Relaxed structures: W(110) on Y2SiO5(001) (X2 oxyorthosilicate structure)

The metal film is strained to fit the substrate, and the learned potential PET-MAD placed it. DFT then relaxed the substrate's upper half and the film's two nearest planes, with the rest of the film rigid.

The substrate's slab alone (20 O, 4 Si and 8 Y atoms), relaxed in r2SCAN+rVV10:
32
Lattice="-2.8204 6.0694 0 -7.9408 0 0 0 0 27.7566" pbc="T T F"
O -3.826 5.822 5.5
Y -9.522 5.011 5.669
O -8.597 3.099 5.752
O -5.97 0.931 6.25
Y -2.025 1.644 6.514
O -5.805 4.149 6.462
Si -4.363 4.751 6.63
O -3.113 3.674 6.711
Si -5.326 0.547 7.696
Y -7.203 3.061 7.683
O -3.75 0.838 7.824
O -8.538 4.999 7.769
O -4.141 5.596 8.027
O -1.315 2.332 8.432
O -6.22 1.272 8.832
Y -2.437 4.365 9.018
Y -2.341 0.82 9.632
O -6.615 3.751 9.757
O -3.503 2.805 10.244
O -3.487 5.618 10.629
O -4.192 0.084 10.855
O -9.008 4.284 10.864
Si -7.418 4.538 10.92
Y -5.558 2.046 10.982
Si -0.435 0.364 12.038
O -1.68 1.449 11.966
O -6.929 0.946 12.223
Y -2.791 3.458 12.167
O -6.699 4.119 12.324
O -4.146 1.977 12.905
Y -3.216 0.069 12.951
O -3.802 5.353 13.157

The strained film alone (28 W atoms), relaxed in r2SCAN+rVV10:
28
Lattice="-2.8204 6.0694 0 -7.9408 0 0 0 0 27.7566" pbc="T T F"
W -4.707 0.259 15.168
W -1.707 1.126 15.168
W -6.647 1.993 15.168
W -3.647 2.86 15.168
W -8.587 3.727 15.168
W -5.587 4.594 15.168
W -2.587 5.461 15.168
W -3.214 0.69 17.346
W -8.154 1.557 17.346
W -5.154 2.424 17.346
W -2.154 3.291 17.346
W -7.094 4.158 17.346
W -4.094 5.025 17.346
W -9.034 5.892 17.346
W -4.718 0.259 19.601
W -1.718 1.126 19.601
W -6.659 1.993 19.601
W -3.658 2.86 19.601
W -8.599 3.727 19.601
W -5.599 4.594 19.601
W -2.598 5.461 19.601
W -3.218 0.693 21.836
W -8.159 1.56 21.836
W -5.158 2.427 21.836
W -2.158 3.294 21.836
W -7.099 4.161 21.836
W -4.098 5.028 21.836
W -9.039 5.895 21.836
